Relaxed structures from a DFT study of interstitial H in amorphous In-Ga-Zn oxide (In:Ga:Zn = 2:3:1)

They can include metastable forms and reference structures, such as a clean host or a free molecule. Learned potentials proposed many of the starting structures, and made any amorphous part.

A periodic cell (Ga36HIn24O102Zn12, charge +1), relaxed in HSE06:
175
Lattice="12.9229 0 0 0 12.9229 0 0 0 12.9229" pbc="T T T"
O 3.566 2.303 0.109
Zn 12.581 3.485 0.056
Ga 2.849 4.02 0.172
O 1.181 4.63 0.472
Zn 5.777 4.563 0.527
O 1.721 7.811 0.521
O 8.707 2.726 0.646
Zn 1.243 11.334 0.657
Ga 9.534 4.352 0.778
O 8.225 5.697 0.837
Zn 10.492 11.577 0.923
O 6.363 1.152 1.047
Ga 12.175 8.821 0.993
O 4.565 8.306 1.066
Ga 2.932 9.077 1.13
O 5.724 10.951 1.095
O 3.847 12.686 1.145
O 11.76 2.138 1.243
O 10.477 9.598 1.192
O 1.186 0.23 1.347
Ga 7.092 12.294 1.252
Ga 2.743 1.171 1.39
O 3.938 4.893 1.418
O 8.89 12.765 1.585
In 1.039 6.212 1.78
Ga 7.38 2.453 1.852
O 12.138 7.209 1.888
In 6.304 9.13 1.945
O 0.171 10.188 1.871
Zn 4.342 6.688 2.036
Ga 12.584 0.763 2.117
O 6.254 3.84 2.213
O 2.606 2.57 2.586
O 9.913 4.412 2.627
O 8.105 9.911 2.602
O 2.996 10.213 2.597
O 11.408 12.343 2.623
Zn 7.785 6.062 2.73
O 12.813 4.542 2.841
O 6.237 7.225 2.842
Ga 9.672 9.048 2.799
Zn 11.402 3.086 2.861
In 4.524 11.622 2.868
O 2.547 6.891 3.073
O 6.557 12.37 3.143
In 4.237 3.726 3.211
In 11.132 6.062 3.306
O 9.379 7.267 3.36
In 9.606 0.293 3.483
O 8.008 1.95 3.548
O 0.27 1.75 3.609
Ga 12.428 10.655 3.592
Ga 1.132 3.416 3.654
O 5.671 9.88 3.951
O 10.806 9.831 4.056
Zn 2.413 9.475 4.218
Zn 7.404 10.842 4.187
O 4.283 0.316 4.257
O 10.584 1.969 4.387
In 6.279 1.038 4.45
O 2.523 4.332 4.462
O 4.751 5.759 4.453
O 7.586 5.189 4.591
O 5.462 2.972 4.746
In 9.027 3.469 4.657
Ga 2.948 6.211 4.749
In 5.496 7.93 4.692
O 0.558 9.405 4.671
O 12.77 12.033 4.843
O 12.422 6.303 4.863
O 8.723 12.073 4.957
O 10.17 5.143 5.266
O 3.53 8.198 5.319
Ga 5.975 4.635 5.369
In 12.477 1.275 5.479
O 0.122 3.498 5.582
In 8.694 6.694 5.638
O 8.643 8.755 5.726
O 2.72 10.734 5.873
In 3.47 0.865 5.995
In 0.346 7.732 5.984
Ga 11.865 4.939 6.115
In 10.447 9.709 6.108
Ga 1.107 11.535 6.08
O 6.72 0.551 6.417
O 2.068 6.171 6.36
O 6.513 7.544 6.436
O 1.478 0.479 6.461
O 8.149 3.229 6.602
In 1.781 4.072 6.742
O 3.382 2.757 6.786
Ga 8.374 12.243 6.78
Ga 3.258 9.234 6.915
O 7.012 10.835 6.991
O 5.55 4.955 7.088
O 11.851 8.669 7.157
Ga 7.482 9.012 7.316
O 9.93 11.294 7.29
O 11.766 1.121 7.405
O 10.947 3.815 7.424
O 12.699 5.93 7.451
O 1.609 8.54 7.539
Ga 7.305 1.865 7.594
O 0.075 11.118 7.571
O 8.737 6.013 7.651
O 4.075 12.852 7.726
Ga 9.202 4.24 7.782
Ga 5.487 11.638 7.753
O 8.708 0.743 8.036
Ga 5.652 6.573 7.981
O 4.539 10.044 7.992
O 3.99 7.48 8.108
O 0.888 2.805 8.338
Ga 2.272 6.734 8.267
Zn 1.928 1.146 8.39
In 4.421 3.608 8.42
O 9.015 8.991 8.362
Ga 12.165 12.54 8.369
Ga 11.981 2.745 8.507
Ga 0.051 9.476 8.498
O 2.605 4.855 8.633
O 6.262 2.66 8.844
O 6.613 7.932 8.948
Ga 9.844 10.627 9.077
Ga 12.368 6.068 9.23
O 6.084 12.608 9.21
In 8.826 7.206 9.427
O 0.707 0.042 9.49
O 3.391 1.999 9.541
O 8.994 3.674 9.516
Ga 9.687 0.857 9.615
O 5.366 5.303 9.595
O 11.414 9.715 9.637
O 10.807 12.3 9.569
Ga 4.386 0.418 9.713
O 1.017 6.962 9.714
In 4.804 8.889 9.711
O 12.37 4.353 9.886
O 10.896 6.864 9.95
O 1.318 9.797 9.897
O 11.131 1.986 10.019
O 8.31 11.163 9.959
In 1.565 3.658 10.206
In 7.066 3.999 10.297
Ga 1.571 11.534 10.459
O 3.335 11.998 10.499
Zn 10.568 3.94 10.696
Ga 7.214 12.613 10.712
O 8.044 5.838 10.81
O 8.416 1.094 10.906
O 3.584 7.627 10.852
Ga 11.027 8.455 10.933
Ga 4.348 5.956 11.029
O 5.64 10.099 11.121
O 9.195 8.475 11.254
In 12.452 0.684 11.412
O 3.099 4.641 11.378
In 1.565 8.278 11.37
O 5.387 0.363 11.451
In 7.726 9.918 11.527
O 0.676 2.421 11.649
O 0.522 11.867 11.885
O 6.091 3.313 11.98
O 12.407 8.512 12.108
O 5.653 6.111 12.346
Ga 7.47 6.579 12.339
In 4.42 11.427 12.31
O 7.607 11.804 12.4
O 10.872 4.4 12.509
O 10.852 12.912 12.501
Ga 5.301 1.775 12.572
O 2.667 10.231 12.629
H 6.001 8.274 12.705
Zn 9.298 1.039 12.759
O 6.977 8.332 12.836

A periodic cell (Ga36HIn24O102Zn12, charge +1), relaxed in r2SCAN:
175
Lattice="12.9229 0 0 0 12.9229 0 0 0 12.9229" pbc="T T T"
Zn 12.534 3.473 0.058
O 7.464 8.405 0.117
O 3.544 2.385 0.22
Ga 2.825 4.113 0.254
Zn 6.193 4.506 0.472
O 1.102 4.623 0.491
O 1.783 7.755 0.56
O 8.619 2.698 0.697
Zn 1.229 11.336 0.686
Ga 9.495 4.3 0.807
O 8.04 5.522 0.822
Zn 10.436 11.552 0.889
O 6.323 1.123 1.02
Ga 12.173 8.818 1.012
O 5.726 10.979 1.064
O 11.629 2.154 1.242
O 4.56 8.4 1.19
Ga 2.916 9.083 1.156
O 10.476 9.601 1.185
O 3.779 12.678 1.158
O 1.12 0.251 1.334
Ga 7.071 12.298 1.263
Ga 2.694 1.181 1.446
Zn 4.745 6.593 1.533
O 3.6 5.099 1.642
O 8.857 12.784 1.585
In 1.078 6.203 1.842
In 6.414 9.123 1.817
Ga 7.3 2.381 1.919
O 12.13 7.201 1.876
O 0.173 10.173 1.914
Ga 12.51 0.788 2.092
O 6.063 3.724 2.167
O 8.146 10.013 2.614
O 2.888 10.265 2.587
O 11.357 12.321 2.581
O 2.517 2.554 2.669
O 9.849 4.43 2.651
Zn 7.864 6.063 2.738
O 6.309 7.193 2.751
Ga 9.665 9.063 2.803
Zn 11.359 3.095 2.9
O 12.754 4.575 2.91
In 4.49 11.583 2.897
In 4.148 3.75 3.224
O 6.518 12.4 3.16
In 11.137 6.072 3.314
O 9.368 7.27 3.339
In 9.567 0.293 3.493
O 1.995 7.175 3.486
O 0.141 1.786 3.593
O 7.924 1.926 3.606
Ga 12.344 10.755 3.564
Ga 1.063 3.425 3.734
O 5.699 9.892 3.9
Zn 2.282 9.17 3.991
O 10.838 9.768 4.077
O 4.195 0.346 4.216
Zn 7.383 10.87 4.184
O 10.511 1.966 4.419
In 6.165 1.045 4.511
O 2.463 4.39 4.492
O 4.713 5.831 4.454
O 7.534 5.166 4.577
In 5.48 7.929 4.589
In 8.955 3.448 4.696
O 5.398 3.012 4.771
Ga 2.921 6.228 4.76
O 0.607 9.674 4.846
O 12.606 12.109 4.844
O 12.223 6.42 5.006
O 8.655 12.12 4.998
O 10.095 5.103 5.316
O 3.568 8.357 5.309
Ga 5.914 4.671 5.373
In 12.41 1.288 5.519
O 0.069 3.509 5.586
In 8.642 6.687 5.636
O 8.653 8.775 5.675
In 0.505 7.745 5.921
O 2.8 11.092 5.863
In 3.309 0.694 5.992
Ga 1 11.424 5.951
Ga 11.797 4.945 6.162
In 10.544 9.54 6.169
O 2.129 6.236 6.418
O 6.531 7.524 6.368
O 1.314 0.479 6.473
O 6.456 0.473 6.514
O 8.083 3.153 6.649
O 3.245 2.678 6.82
In 1.692 4.123 6.833
Ga 3.302 9.536 6.761
Ga 8.567 12.157 6.825
O 5.531 4.964 7.112
O 11.991 8.524 7.203
O 7.172 10.874 7.211
Ga 7.518 8.991 7.277
O 10.134 11.254 7.284
O 11.669 1.109 7.466
O 10.902 3.806 7.477
O 12.837 5.713 7.495
O 1.763 8.662 7.465
Ga 7.21 1.781 7.63
O 0.098 11.076 7.552
O 8.667 6 7.675
Ga 5.539 11.84 7.673
O 3.985 0.004 7.847
Ga 9.144 4.219 7.789
O 4.656 10.156 7.869
O 8.671 0.686 8.027
Ga 5.718 6.593 7.986
O 4.098 7.501 8.181
O 9.162 8.975 8.234
Ga 2.379 6.805 8.278
Ga 12.154 12.485 8.338
Zn 1.898 1.158 8.355
O 0.845 2.802 8.395
In 4.377 3.592 8.386
Ga 0.224 9.429 8.476
Ga 11.947 2.728 8.554
O 2.631 4.886 8.69
O 6.222 2.661 8.874
O 6.709 8.018 8.886
Ga 10.001 10.514 9.08
H 7.665 10.986 9.089
Ga 12.443 6.042 9.244
O 6.087 12.673 9.251
In 8.873 7.241 9.435
O 0.677 0.037 9.492
Ga 9.679 0.821 9.619
O 3.326 2.068 9.634
O 8.983 3.746 9.561
O 5.406 5.368 9.647
O 1.031 7.097 9.631
In 4.809 8.969 9.635
O 11.609 9.714 9.613
O 10.79 12.249 9.599
Ga 4.324 0.464 9.742
O 8.284 11.144 9.825
O 1.471 9.813 9.879
O 12.395 4.361 9.992
O 10.949 6.854 9.951
O 11.083 1.984 10.063
In 1.613 3.598 10.271
In 7.057 4.08 10.268
Ga 1.554 11.548 10.466
O 3.311 12.045 10.565
Zn 10.567 3.981 10.712
Ga 7.086 12.764 10.826
O 8.41 1.12 10.904
O 7.984 5.98 10.88
O 3.642 7.682 10.884
Ga 11.16 8.464 10.896
O 9.341 8.769 10.987
Ga 4.361 5.998 11.073
O 5.671 10.174 11.058
In 12.431 0.656 11.411
In 1.642 8.328 11.403
O 5.335 0.427 11.487
O 3.108 4.697 11.452
In 7.702 9.896 11.627
O 0.662 2.379 11.71
O 6.09 3.31 11.924
O 0.481 11.814 11.9
O 12.483 8.528 12.13
In 4.383 11.419 12.33
Ga 7.414 6.73 12.419
O 7.645 11.838 12.362
O 10.821 4.409 12.538
O 5.581 6.142 12.542
O 10.803 12.894 12.49
Ga 5.233 1.842 12.616
O 2.63 10.198 12.62
Zn 9.305 1.076 12.788

A periodic cell (Ga36HIn24O102Zn12, charge +1), relaxed in HSE06:
175
Lattice="12.9229 0 0 0 12.9229 0 0 0 12.9229" pbc="T T T"
Zn 12.549 3.503 0.07
O 7.422 8.39 0.127
O 3.56 2.372 0.212
Ga 2.835 4.096 0.248
Zn 6.215 4.487 0.461
O 1.128 4.644 0.495
O 1.751 7.791 0.546
O 8.641 2.708 0.718
Zn 1.251 11.358 0.693
Ga 9.5 4.314 0.815
O 8.045 5.529 0.825
Zn 10.465 11.589 0.887
O 6.352 1.119 1.005
Ga 12.188 8.828 1
Ga 2.914 9.091 1.147
O 5.728 10.979 1.069
O 4.547 8.396 1.167
O 10.497 9.625 1.16
O 3.794 12.672 1.169
O 11.683 2.17 1.259
Ga 7.08 12.293 1.269
O 1.145 0.264 1.363
Ga 2.722 1.181 1.45
Zn 4.74 6.594 1.522
O 3.64 5.068 1.619
O 8.867 12.791 1.592
In 1.077 6.221 1.824
In 6.386 9.114 1.816
Ga 7.316 2.371 1.924
O 12.14 7.21 1.866
O 0.177 10.186 1.909
Ga 12.54 0.805 2.117
O 6.068 3.698 2.151
O 8.129 9.991 2.579
O 2.905 10.239 2.605
O 11.372 12.351 2.585
O 2.548 2.56 2.663
O 9.878 4.449 2.65
Zn 7.867 6.112 2.737
O 6.284 7.2 2.768
Ga 9.665 9.073 2.751
Zn 11.376 3.111 2.904
O 12.78 4.574 2.897
In 4.5 11.571 2.89
In 4.167 3.759 3.215
O 6.519 12.415 3.154
In 11.146 6.091 3.302
O 9.393 7.29 3.301
O 2.075 7.151 3.417
In 9.571 0.301 3.497
O 0.178 1.791 3.622
O 7.941 1.941 3.613
Ga 12.346 10.764 3.55
Ga 1.088 3.432 3.712
O 5.691 9.884 3.889
Zn 2.249 9.128 3.988
O 10.826 9.791 4.031
Zn 7.385 10.87 4.142
O 4.229 0.296 4.257
O 10.525 1.976 4.406
In 6.172 1.06 4.508
O 2.484 4.373 4.502
O 4.701 5.84 4.476
O 7.55 5.186 4.582
In 5.454 7.938 4.598
In 8.983 3.472 4.689
O 5.416 3.028 4.751
Ga 2.9 6.233 4.77
O 12.612 12.107 4.841
O 12.303 6.392 4.94
O 0.591 9.658 4.856
O 8.714 12.05 4.959
O 10.122 5.137 5.304
O 3.54 8.339 5.335
Ga 5.92 4.688 5.361
In 12.43 1.29 5.52
O 0.092 3.53 5.605
In 8.651 6.679 5.66
O 8.646 8.742 5.7
O 2.765 11.063 5.944
In 3.297 0.579 6.003
In 0.4 7.735 6.01
Ga 0.965 11.383 5.958
In 10.473 9.659 6.09
Ga 11.831 4.971 6.152
O 6.703 0.511 6.444
O 2.087 6.194 6.419
O 6.499 7.526 6.368
O 1.315 0.467 6.491
O 8.146 3.215 6.643
O 3.275 2.594 6.821
In 1.775 4.055 6.768
Ga 3.237 9.477 6.806
Ga 8.423 12.237 6.777
O 5.529 4.944 7.105
O 11.89 8.657 7.163
O 7.087 10.845 7.176
Ga 7.491 8.969 7.284
O 9.984 11.279 7.26
O 11.696 1.145 7.455
O 10.934 3.851 7.475
O 12.723 5.916 7.478
O 1.68 8.631 7.5
Ga 7.291 1.842 7.609
O 0.058 11.115 7.565
O 8.689 6.028 7.685
Ga 9.185 4.261 7.8
Ga 5.501 11.681 7.787
O 4.108 12.901 7.806
Ga 5.67 6.575 7.973
O 4.56 10.073 7.962
O 8.699 0.719 8.054
O 4.043 7.452 8.199
Ga 2.336 6.747 8.278
O 9.072 8.991 8.297
Zn 1.904 1.199 8.355
O 0.852 2.835 8.378
In 4.394 3.549 8.374
Ga 12.184 12.55 8.36
Ga 11.956 2.758 8.546
Ga 0.141 9.48 8.481
O 2.633 4.833 8.651
O 6.25 2.661 8.845
O 6.654 7.972 8.886
Ga 9.971 10.553 9.023
H 7.669 10.979 9.143
Ga 12.404 6.074 9.254
O 6.1 12.603 9.285
O 0.704 0.059 9.505
In 8.848 7.247 9.454
Ga 9.693 0.825 9.627
O 3.358 2.027 9.603
O 8.983 3.764 9.558
O 5.382 5.33 9.643
O 11.531 9.715 9.619
O 10.801 12.26 9.565
Ga 4.35 0.438 9.737
O 1.052 7.013 9.683
In 4.805 8.889 9.688
O 12.382 4.374 9.949
O 1.389 9.815 9.899
O 8.297 11.144 9.86
O 11.1 1.991 10.05
O 10.922 6.869 9.978
In 1.595 3.64 10.246
In 7.051 4.08 10.253
Ga 1.566 11.549 10.476
O 3.331 12.016 10.542
Zn 10.57 3.977 10.715
Ga 7.107 12.751 10.844
O 8.428 1.1 10.921
O 7.951 5.973 10.873
O 3.626 7.648 10.916
Ga 11.106 8.479 10.92
Ga 4.356 5.965 11.075
O 9.287 8.694 11.064
O 5.672 10.133 11.07
In 12.46 0.693 11.423
O 3.098 4.669 11.44
In 1.613 8.305 11.388
O 5.342 0.415 11.489
O 0.662 2.425 11.683
In 7.693 9.881 11.652
O 6.115 3.291 11.912
O 0.517 11.87 11.909
O 12.461 8.539 12.116
In 4.4 11.408 12.325
Ga 7.407 6.724 12.417
O 7.644 11.815 12.376
O 10.833 0.008 12.482
O 10.819 4.406 12.54
O 5.58 6.117 12.535
Ga 5.251 1.833 12.612
O 2.644 10.222 12.626
Zn 9.31 1.083 12.793

A periodic cell (Ga36HIn24O102Zn12, charge +1), relaxed in r2SCAN:
175
Lattice="12.9229 0 0 0 12.9229 0 0 0 12.9229" pbc="T T T"
Zn 12.547 3.461 0.038
O 7.433 8.411 0.105
O 3.557 2.365 0.183
Ga 2.836 4.091 0.249
Zn 6.294 4.48 0.453
O 1.114 4.619 0.46
O 1.759 7.751 0.53
O 8.595 2.719 0.669
Zn 1.201 11.347 0.669
Ga 9.52 4.294 0.815
O 8.092 5.552 0.828
O 4.547 8.363 0.864
Zn 10.391 11.582 0.895
O 6.286 1.134 1.044
Ga 12.129 8.838 1.034
Ga 2.903 9.068 1.144
O 5.676 10.992 1.09
O 11.639 2.178 1.244
O 10.447 9.632 1.212
O 3.727 12.652 1.156
O 1.107 0.254 1.333
Ga 7.052 12.304 1.273
Ga 2.683 1.188 1.414
Zn 4.758 6.591 1.487
O 3.613 5.101 1.615
O 8.838 12.823 1.601
In 1.062 6.193 1.817
In 6.36 9.133 1.766
Ga 7.302 2.379 1.918
O 12.123 7.211 1.881
O 0.173 10.176 1.924
Ga 12.497 0.796 2.084
O 6.102 3.761 2.17
O 2.522 2.588 2.614
O 8.094 10.003 2.615
O 2.948 10.174 2.598
O 11.346 12.331 2.578
O 9.87 4.426 2.659
Zn 7.819 6.118 2.723
O 6.23 7.229 2.718
Ga 9.626 9.085 2.825
Zn 11.383 3.108 2.904
O 12.774 4.59 2.896
In 4.477 11.59 2.896
In 4.169 3.762 3.196
O 6.511 12.404 3.173
In 11.129 6.09 3.326
O 9.349 7.28 3.335
O 2.071 7.167 3.407
In 9.561 0.311 3.506
O 0.16 1.792 3.589
O 7.929 1.947 3.608
Ga 12.308 10.769 3.561
Ga 1.082 3.431 3.707
O 5.66 9.886 3.865
Zn 2.232 9.133 3.993
O 10.819 9.768 4.094
O 4.184 0.359 4.195
Zn 7.358 10.865 4.202
O 10.522 1.991 4.415
O 4.714 5.856 4.448
In 6.158 1.066 4.498
O 2.482 4.383 4.486
O 7.533 5.208 4.564
In 5.454 7.955 4.61
In 8.971 3.49 4.663
Ga 2.914 6.23 4.741
O 5.404 3.038 4.757
O 12.572 12.121 4.841
O 0.59 9.676 4.863
O 12.302 6.412 4.972
O 8.691 12.09 4.981
O 10.125 5.146 5.308
O 3.535 8.365 5.344
Ga 5.913 4.698 5.361
In 12.406 1.314 5.511
O 0.088 3.535 5.583
In 8.641 6.707 5.638
O 8.63 8.778 5.674
O 2.764 11.118 5.867
Ga 0.957 11.432 5.944
In 3.293 0.627 5.981
In 0.47 7.754 5.991
Ga 11.84 4.981 6.164
In 10.484 9.606 6.198
O 2.164 6.225 6.418
O 6.49 7.547 6.393
O 1.294 0.481 6.468
O 6.548 0.494 6.475
O 8.114 3.196 6.619
O 3.265 2.627 6.808
In 1.749 4.094 6.793
Ga 3.24 9.564 6.764
Ga 8.482 12.188 6.809
O 7.091 10.858 7.005
O 5.494 4.983 7.096
O 11.937 8.569 7.216
Ga 7.504 9.023 7.293
O 10.056 11.302 7.313
O 11.665 1.158 7.454
O 10.948 3.871 7.48
O 12.854 5.829 7.499
O 1.733 8.655 7.507
O 0.049 11.102 7.544
Ga 7.249 1.815 7.593
O 8.657 6.004 7.665
Ga 5.563 11.794 7.67
Ga 9.177 4.237 7.767
O 4.027 12.898 7.811
O 4.627 10.125 7.856
O 8.684 0.718 8.02
Ga 5.707 6.588 8.004
O 9.131 8.992 8.249
Zn 1.921 1.169 8.342
Ga 2.36 6.773 8.276
Ga 12.142 12.535 8.328
O 0.864 2.813 8.371
In 4.396 3.557 8.365
O 4.079 7.448 8.42
Ga 0.118 9.484 8.491
Ga 11.968 2.759 8.551
O 2.647 4.852 8.67
O 6.246 2.661 8.839
O 6.704 8 8.9
Ga 9.875 10.619 9.119
O 6.091 12.646 9.223
Ga 12.482 6.053 9.269
In 8.88 7.226 9.417
O 0.691 0.053 9.467
O 9.024 3.714 9.526
Ga 9.676 0.876 9.61
O 3.353 2.039 9.618
O 5.451 5.315 9.633
In 4.901 9.022 9.619
O 11.496 9.761 9.635
O 10.816 12.328 9.607
Ga 4.362 0.433 9.734
O 1.12 7.033 9.733
O 10.983 6.863 9.924
O 1.382 9.816 9.886
O 12.424 4.364 9.982
O 8.308 11.129 9.97
O 11.096 2.025 10.062
In 1.631 3.582 10.259
In 7.109 4.014 10.261
Ga 1.547 11.568 10.447
O 3.316 12.001 10.518
Zn 10.586 3.994 10.711
Ga 7.21 12.594 10.72
O 8.384 1.116 10.887
O 8.016 5.916 10.862
Ga 11.102 8.47 10.893
Ga 4.472 5.868 11.087
O 9.286 8.55 11.097
O 5.648 10.133 11.133
O 3.837 7.707 11.178
In 12.395 0.655 11.383
O 3.121 4.696 11.444
In 1.527 8.376 11.428
O 5.352 0.375 11.468
In 7.756 9.9 11.609
O 0.669 2.364 11.69
O 6.07 3.308 11.898
O 0.475 11.833 11.88
H 4.199 8.012 12.062
O 12.415 8.557 12.144
In 4.375 11.441 12.324
Ga 7.513 6.744 12.388
O 7.624 11.836 12.422
O 10.793 0.002 12.514
O 10.838 4.417 12.536
O 5.662 6.108 12.53
Ga 5.252 1.806 12.569
O 2.595 10.188 12.606
Zn 9.237 1.055 12.754

A periodic cell (Ga36HIn24O102Zn12, charge +1), relaxed in HSE06:
175
Lattice="12.9229 0 0 0 12.9229 0 0 0 12.9229" pbc="T T T"
Zn 12.559 3.485 0.048
O 7.403 8.405 0.097
O 3.567 2.364 0.184
Ga 2.842 4.086 0.251
Zn 6.325 4.463 0.437
O 1.132 4.633 0.481
O 1.742 7.774 0.518
O 8.608 2.729 0.69
Zn 1.216 11.365 0.678
Ga 9.527 4.304 0.825
O 8.1 5.559 0.826
O 4.537 8.35 0.857
Zn 10.412 11.612 0.899
O 6.304 1.135 1.026
Ga 12.132 8.847 1.034
Ga 2.906 9.074 1.13
O 5.671 10.989 1.088
O 10.46 9.651 1.211
O 3.733 12.648 1.161
O 11.679 2.195 1.265
Ga 7.05 12.304 1.266
O 1.121 0.268 1.356
Ga 2.7 1.188 1.416
Zn 4.77 6.583 1.487
O 3.635 5.085 1.608
O 8.838 12.825 1.605
In 1.063 6.212 1.812
In 6.343 9.129 1.757
Ga 7.309 2.371 1.922
O 12.133 7.22 1.881
O 0.167 10.189 1.924
Ga 12.517 0.812 2.108
O 6.098 3.741 2.151
O 2.546 2.584 2.618
O 8.082 9.977 2.596
O 2.957 10.161 2.598
O 11.352 12.36 2.589
O 9.894 4.446 2.66
Zn 7.835 6.153 2.723
O 6.227 7.237 2.726
Ga 9.629 9.094 2.806
Zn 11.4 3.126 2.916
O 12.796 4.601 2.906
In 4.48 11.586 2.887
In 4.18 3.765 3.185
O 6.502 12.42 3.159
In 11.143 6.105 3.326
O 9.376 7.292 3.318
O 2.095 7.154 3.387
In 9.558 0.319 3.507
O 0.183 1.805 3.613
O 7.936 1.959 3.612
Ga 12.309 10.778 3.558
Ga 1.104 3.439 3.698
O 5.652 9.881 3.848
Zn 2.225 9.119 3.989
O 10.81 9.792 4.08
O 4.208 0.321 4.233
Zn 7.353 10.873 4.158
O 10.528 1.993 4.405
In 6.16 1.074 4.496
O 2.502 4.374 4.487
O 4.71 5.87 4.458
O 7.544 5.218 4.569
In 5.442 7.965 4.609
O 5.416 3.049 4.735
In 8.989 3.498 4.663
Ga 2.905 6.229 4.747
O 12.595 12.125 4.833
O 0.586 9.668 4.865
O 12.319 6.415 4.96
O 8.708 12.062 4.954
Ga 5.914 4.711 5.348
O 10.139 5.154 5.308
O 3.526 8.356 5.355
In 12.426 1.314 5.511
O 0.106 3.55 5.602
In 8.652 6.689 5.655
O 8.633 8.742 5.691
O 2.745 11.095 5.915
In 3.294 0.578 5.995
In 0.422 7.761 6.024
Ga 0.944 11.412 5.951
Ga 11.862 4.996 6.167
In 10.444 9.653 6.161
O 6.683 0.529 6.429
O 2.14 6.2 6.417
O 6.466 7.553 6.387
O 1.305 0.476 6.478
O 8.162 3.226 6.617
O 3.282 2.595 6.806
In 1.789 4.06 6.769
Ga 3.206 9.529 6.789
Ga 8.406 12.225 6.775
O 7.041 10.841 6.997
O 5.496 4.972 7.087
O 11.891 8.637 7.187
Ga 7.487 9.006 7.288
O 9.961 11.296 7.295
O 11.689 1.169 7.442
O 10.97 3.895 7.488
O 12.806 5.921 7.501
O 1.691 8.635 7.523
Ga 7.301 1.85 7.578
O 0.03 11.123 7.551
O 8.677 6.016 7.671
Ga 5.534 11.692 7.745
Ga 9.204 4.258 7.777
O 4.093 12.879 7.787
O 4.57 10.072 7.917
O 8.699 0.73 8.032
Ga 5.675 6.579 7.988
Zn 1.916 1.186 8.349
Ga 2.33 6.743 8.274
O 9.077 8.988 8.277
Ga 12.157 12.564 8.342
O 0.868 2.828 8.371
In 4.404 3.536 8.356
O 4.047 7.415 8.429
Ga 11.974 2.765 8.542
Ga 0.069 9.509 8.493
O 2.644 4.825 8.653
O 6.264 2.671 8.81
O 6.671 7.967 8.892
Ga 9.845 10.623 9.092
O 6.09 12.607 9.244
Ga 12.462 6.071 9.279
In 8.865 7.229 9.425
O 0.696 0.06 9.48
O 9.02 3.734 9.528
Ga 9.685 0.865 9.612
O 3.372 2.017 9.594
O 5.431 5.289 9.629
In 4.893 8.958 9.649
O 11.451 9.753 9.631
O 10.812 12.319 9.577
Ga 4.371 0.418 9.732
O 1.124 7.004 9.758
O 10.966 6.873 9.939
O 1.328 9.819 9.901
O 11.106 2.019 10.046
O 12.424 4.376 9.967
O 8.311 11.123 9.995
In 1.618 3.607 10.245
In 7.102 4.022 10.242
Ga 1.548 11.568 10.457
O 3.318 11.991 10.509
Zn 10.594 3.988 10.709
Ga 7.225 12.583 10.726
O 8.4 1.096 10.893
O 7.986 5.924 10.851
Ga 11.069 8.477 10.903
Ga 4.469 5.843 11.089
O 9.257 8.532 11.119
O 5.637 10.107 11.129
O 3.835 7.679 11.19
In 12.418 0.682 11.396
O 3.114 4.678 11.44
In 1.494 8.369 11.422
O 5.344 0.369 11.469
In 7.738 9.891 11.61
O 0.668 2.395 11.674
O 6.095 3.292 11.882
O 0.497 11.872 11.891
H 4.191 7.982 12.072
O 12.393 8.567 12.142
In 4.383 11.435 12.314
Ga 7.505 6.741 12.385
O 7.61 11.818 12.425
O 10.815 0.035 12.511
O 10.834 4.409 12.537
O 5.661 6.086 12.528
Ga 5.261 1.804 12.561
O 2.603 10.203 12.605
Zn 9.24 1.064 12.755
